Relaxed surfaces of Cr5Si3 (P63/mcm)

Miller indices refer to the conventional cell with roughly a = 7.0 Å, c = 4.7 Å. A slab's termination, or an adsorbate's site, needn't be the most stable one. Unless it was free, the lattice is the bulk crystal's, which may come from another functional.

A (0001) slab (30 Cr and 18 Si atoms, net moment 27.8 μB), relaxed in r2SCAN:
48
Lattice="6.9647 0 0 -3.4824 6.0652 0 0 0 28.4691" pbc="T T F"
Cr 3.399 1.935 7.005
Si 1.345 2.471 8.284
Si 4.884 3.613 8.285
Si 0.649 6.013 8.282
Cr 6.097 1.442 8.44
Cr 2.653 4.581 8.436
Cr 1.551 0.003 8.561
Cr -0.052 4.037 9.408
Cr 3.464 2.014 9.513
Si 2.834 0 10.703
Cr 5.333 0.003 10.667
Cr 0.862 1.484 10.71
Si -1.384 2.443 10.693
Si 2.082 3.628 10.696
Cr -2.618 4.578 10.745
Cr 0.003 4.048 11.845
Cr 3.481 2.028 11.87
Cr 1.615 0.005 13.026
Si 4.188 0.002 13.047
Cr 6.11 1.484 13.055
Si 1.384 2.441 13.064
Si 4.862 3.631 13.077
Cr 2.629 4.591 13.063
Cr -0.001 4.056 14.217
Cr 3.484 2.009 14.252
Cr 0.854 1.475 15.406
Si -1.38 2.434 15.392
Si 2.098 3.624 15.405
Cr -2.628 4.581 15.414
Si -0.705 6.063 15.422
Cr 1.867 6.06 15.443
Cr 3.479 2.018 16.624
Cr 0.002 4.037 16.599
Cr 6.101 1.487 17.724
Si 4.13 0 17.766
Si 1.4 2.437 17.773
Si 4.866 3.622 17.776
Cr 2.621 4.581 17.759
Cr -1.851 6.062 17.802
Cr 0.019 4.051 18.956
Cr 3.534 2.029 19.061
Cr 1.931 6.062 19.908
Cr 0.829 1.484 20.033
Cr -2.615 4.623 20.029
Si 2.833 0.053 20.187
Si -1.402 2.452 20.184
Si 2.138 3.594 20.185
Cr 0.084 4.13 21.464

A (0001) slab (30 Cr and 18 Si atoms, net moment 26 μB), relaxed in r2SCAN with the first 16 atoms held:
48
Lattice="6.9647 0 0 -3.4824 6.0652 0 0 0 27.2867" pbc="T T F"
Si 2.778 0 11.87
Cr 5.352 0 11.87
Cr 0.852 1.485 11.87
Si -1.379 2.432 11.87
Si 2.103 3.633 11.87
Cr -2.63 4.58 11.87
Cr 3.482 2.013 13.052
Cr 0 4.053 13.052
Cr 1.612 0 14.235
Si 4.187 0 14.235
Cr -0.852 1.485 14.235
Si 1.379 2.432 14.235
Si 4.862 3.633 14.235
Cr 2.63 4.58 14.235
Cr 3.482 2.013 15.417
Cr 0 4.053 15.417
Si 2.859 0 7.16
Si -1.361 2.461 7.179
Si 2.121 3.604 7.179
Cr 0.867 1.45 7.26
Cr -2.615 4.616 7.26
Cr 5.465 0 7.443
Cr 3.545 2.012 8.227
Cr 0.063 4.053 8.227
Cr 1.616 0 9.522
Si 4.115 0 9.534
Si 1.406 2.453 9.498
Si 4.888 3.612 9.498
Cr 6.115 1.473 9.565
Cr 2.632 4.593 9.565
Cr 3.478 2.028 10.665
Cr -0.005 4.038 10.665
Si 2.795 0 16.556
Cr 5.327 0 16.645
Cr 0.855 1.483 16.581
Si -1.392 2.443 16.572
Si 2.091 3.623 16.572
Cr -2.628 4.582 16.581
Cr 3.459 2.007 17.793
Cr -0.023 4.058 17.793
Cr 1.588 0 18.779
Cr 6.105 1.475 18.862
Cr 2.623 4.59 18.862
Si 4.159 0 19.093
Si 1.374 2.456 19.061
Si 4.857 3.609 19.061
Cr 3.429 1.973 20.371
Cr -0.053 4.093 20.371

A (10-12) slab (50 Cr and 30 Si atoms, net moment 43.4 μB), relaxed in r2SCAN:
80
Lattice="6.9938 0 0 -0.058 12.9729 0 0 0 24.8447" pbc="T T F"
Si 4.848 10.028 7.034
Si 5.54 3.59 7.075
Cr 0.237 5.318 7.448
Cr 3.364 11.903 7.426
Cr 2.737 9.087 7.842
Si 2.772 1.275 7.919
Cr 0.663 2.572 7.928
Si 0.729 7.758 7.969
Cr 5.229 1.387 8.082
Cr 5.186 7.811 8.106
Cr 0.007 10.099 8.133
Cr 3.4 3.582 8.202
Cr 0.826 0.018 8.682
Cr 2.721 6.497 8.684
Si 5.528 12.035 8.722
Si 4.946 5.465 8.772
Si 2.012 10.976 9.317
Si 1.438 4.483 9.418
Cr 6.155 3.553 9.73
Cr 4.313 10.017 9.718
Cr -0.006 6.383 9.813
Cr 3.457 12.834 9.84
Si 4.178 2.21 10.184
Cr 1.775 8.68 10.227
Si 6.294 8.676 10.242
Cr 1.722 2.194 10.283
Cr 3.518 4.487 10.589
Cr 6.921 10.977 10.552
Cr 6.175 0.848 10.743
Cr 4.294 7.302 10.782
Si 2.06 6.384 11.13
Si 1.375 12.9 11.148
Si 5.579 5.289 11.52
Si 4.85 11.776 11.535
Cr 2.604 10.832 11.822
Cr 0.81 4.319 11.877
Cr -0.026 7.209 12.04
Cr 3.52 0.73 12.065
Cr 5.324 3.008 12.418
Si 0.635 9.5 12.386
Cr 5.137 9.513 12.427
Si 2.833 3.021 12.459
Cr 3.494 5.313 12.805
Cr -0.052 11.792 12.779
Cr 0.864 1.69 13.023
Cr 2.658 8.203 12.968
Si 5.611 0.746 13.309
Si 4.883 7.233 13.325
Si 1.408 6.138 13.715
Si 2.035 12.595 13.697
Cr 6.168 5.22 14.063
Cr 4.286 11.674 14.102
Cr 3.541 1.544 14.293
Cr 6.944 8.035 14.256
Cr 1.693 3.842 14.618
Si 4.167 3.845 14.603
Cr 1.746 10.328 14.562
Si 6.283 10.311 14.66
Cr 3.474 6.139 15.031
Cr -0.047 12.661 15.005
Cr 6.148 2.505 15.126
Cr 4.307 8.968 15.115
Si 2.03 8.039 15.427
Si 1.456 1.546 15.528
Si 4.933 0.486 16.122
Si 5.516 7.057 16.072
Cr 0.747 6.025 16.161
Cr 2.642 12.504 16.163
Cr 0.068 8.939 16.643
Cr 3.461 2.423 16.712
Cr 5.276 4.71 16.739
Cr 5.233 11.135 16.763
Si 2.739 4.764 16.876
Cr 2.805 9.95 16.917
Si 0.696 11.246 16.926
Cr 0.731 3.435 17.003
Cr 0.104 0.619 17.418
Cr 3.231 7.204 17.397
Si 5.613 2.494 17.811
Si 4.921 8.932 17.77

A (10-11) slab (30 Cr and 18 Si atoms, net moment 25.8 μB), relaxed in r2SCAN:
48
Lattice="6.9938 0 0 3.4679 7.6715 0 0 0 25.3138" pbc="T T F"
Cr 7.633 6.307 7.61
Cr 3.537 7.445 7.564
Si 1.384 1.837 7.714
Si 2.848 5.151 7.899
Cr 3.489 2.822 8.138
Cr 5.329 5.212 8.087
Si 5 0.966 8.29
Cr 7.893 4.017 8.905
Cr 2.715 0.122 9
Si 5.644 3.2 9.383
Cr 7.011 1.213 9.602
Si 4.203 6.618 9.819
Cr 8.704 6.617 9.877
Cr 3.518 4.253 10.144
Si 2.112 2.275 10.205
Cr 4.361 1.475 10.793
Cr 6.179 5.482 10.763
Si 8.426 4.669 11.347
Cr 7.034 2.671 11.415
Si 6.312 0.338 11.752
Cr 1.811 0.358 11.752
Cr 3.535 5.689 12.01
Si 4.922 3.692 12.051
Cr 7.836 6.859 12.648
Cr 2.683 2.965 12.666
Cr 6.985 4.136 13.304
Si 5.598 6.133 13.263
Cr 5.241 1.795 13.561
Si 7.733 1.815 13.562
Cr 3.486 7.153 13.899
Si 9.087 5.155 13.966
Cr 2.691 0.678 14.521
Cr 4.341 4.343 14.551
Si 8.408 7.549 15.109
Cr 7.001 5.572 15.17
Cr 1.816 3.208 15.437
Si 6.317 3.207 15.495
Cr 7.034 0.94 15.712
Si 4.876 6.625 15.931
Cr 4.337 2.031 16.314
Cr 2.626 5.807 16.409
Si 2.051 1.187 17.024
Cr 5.191 4.612 17.227
Cr 7.031 7.002 17.176
Si 7.672 4.673 17.415
Si 5.667 0.316 17.6
Cr 6.983 2.38 17.75
Cr 2.886 3.517 17.703

A (10-10) slab (20 Cr and 12 Si atoms, net moment 14.7 μB), relaxed in r2SCAN:
32
Lattice="4.7297 0 0 0 6.9938 0 0 0 25.1376" pbc="T T F"
Si 1.182 2.028 7.042
Si 3.547 4.979 7.06
Cr 0.004 0.02 7.577
Cr 2.361 0.02 7.577
Cr 1.182 4.328 7.929
Cr 3.547 2.659 8.024
Cr 1.182 1.768 9.533
Cr 3.547 5.181 9.533
Si 1.182 6.249 9.506
Si 3.547 0.705 9.559
Cr 1.182 4.269 10.948
Cr 3.547 2.614 11.05
Cr 2.366 6.947 11.565
Cr 4.729 6.947 11.565
Si 1.182 2.042 11.951
Si 3.547 4.862 11.967
Si 3.547 1.368 13.187
Si 1.182 5.542 13.171
Cr 0.001 3.457 13.572
Cr 2.364 3.457 13.572
Cr 1.182 0.796 14.088
Cr 3.547 6.135 14.189
Cr 3.547 1.641 15.605
Si 1.182 2.705 15.579
Si 3.547 4.155 15.632
Cr 1.182 5.222 15.605
Cr 1.182 0.751 17.114
Cr 3.547 6.075 17.209
Cr 2.369 3.39 17.561
Cr 4.726 3.39 17.561
Si 3.547 1.382 18.096
Si 1.182 5.425 18.077

A (11-22) slab (60 Cr and 36 Si atoms, net moment 56.7 μB), relaxed in r2SCAN:
96
Lattice="8.4189 0 0 0 12.1304 0 0 0 25.2265" pbc="T T F"
Si 5.571 0 7.043
Cr 1.402 1.497 7.271
Cr 1.402 10.633 7.271
Cr 6.826 2.008 7.507
Si 5.048 3.617 7.457
Si 5.048 8.514 7.457
Cr 6.826 10.122 7.507
Cr 2.652 4.232 7.576
Cr 2.652 7.899 7.576
Si 0.272 3.643 7.787
Si 0.272 8.488 7.787
Cr 4.893 6.065 7.85
Si 8.105 0 8.194
Cr 4.09 1.471 8.291
Cr 0.415 6.065 8.302
Cr 4.09 10.66 8.291
Cr 6.83 4.551 9.113
Cr 6.83 7.579 9.113
Si 2.812 6.065 9.179
Si 2.21 2.479 9.428
Si 2.21 9.651 9.428
Cr 2.002 0 9.575
Cr 8.194 2.017 9.631
Cr 8.194 10.113 9.631
Cr 6.008 0 9.719
Cr 4.01 4.044 9.712
Cr 4.01 8.086 9.712
Si 5.831 2.442 9.884
Si 5.831 9.688 9.884
Cr 1.148 4.565 10.199
Cr 1.148 7.565 10.199
Si 5.277 6.065 10.323
Si 8.281 0 11.007
Cr 3.963 1.479 11.16
Cr 3.963 10.651 11.16
Si 7.715 3.616 11.438
Si 7.715 8.515 11.438
Cr 1.104 2.011 11.596
Cr 5.326 4.045 11.644
Cr 7.539 6.065 11.583
Cr 5.326 8.086 11.644
Cr 1.104 10.119 11.596
Cr 3.108 6.065 11.705
Si 2.917 3.624 11.847
Si 2.917 8.506 11.847
Cr 6.69 1.468 12.134
Cr 6.69 10.663 12.134
Si 2.344 0 12.198
Si 5.403 6.065 13.029
Cr 1.058 4.597 13.092
Cr 1.058 7.533 13.092
Si 4.83 2.441 13.38
Si 4.83 9.689 13.38
Cr 4.64 0 13.522
Cr 0.209 0 13.644
Cr 2.422 2.021 13.582
Cr 6.644 4.054 13.63
Cr 6.644 8.076 13.63
Cr 2.422 10.11 13.582
Si 0.033 2.449 13.788
Si 0.033 9.681 13.788
Cr 3.784 4.586 14.067
Cr 3.784 7.544 14.067
Si 7.886 6.065 14.22
Si 2.471 0 14.903
Cr 6.6 1.5 15.028
Cr 6.6 10.63 15.028
Si 1.916 3.623 15.342
Si 1.916 8.507 15.342
Cr 3.737 2.021 15.515
Cr 1.739 6.065 15.508
Cr 3.737 10.11 15.515
Cr 7.973 4.048 15.596
Cr 7.973 8.083 15.596
Cr 5.745 6.065 15.651
Si 5.538 3.586 15.798
Si 5.538 8.544 15.798
Si 4.936 0 16.048
Cr 0.918 1.514 16.113
Cr 0.918 10.616 16.113
Cr 7.333 0 16.924
Cr 3.657 4.595 16.935
Cr 3.657 7.536 16.935
Si 8.061 6.065 17.032
Cr 2.855 0 17.376
Si 7.475 2.422 17.439
Si 7.475 9.708 17.439
Cr 5.096 1.834 17.651
Cr 0.921 4.057 17.72
Cr 0.921 8.073 17.72
Cr 5.096 10.297 17.651
Si 2.7 2.448 17.769
Si 2.7 9.682 17.769
Cr 6.346 4.568 17.955
Cr 6.346 7.562 17.955
Si 2.177 6.065 18.184
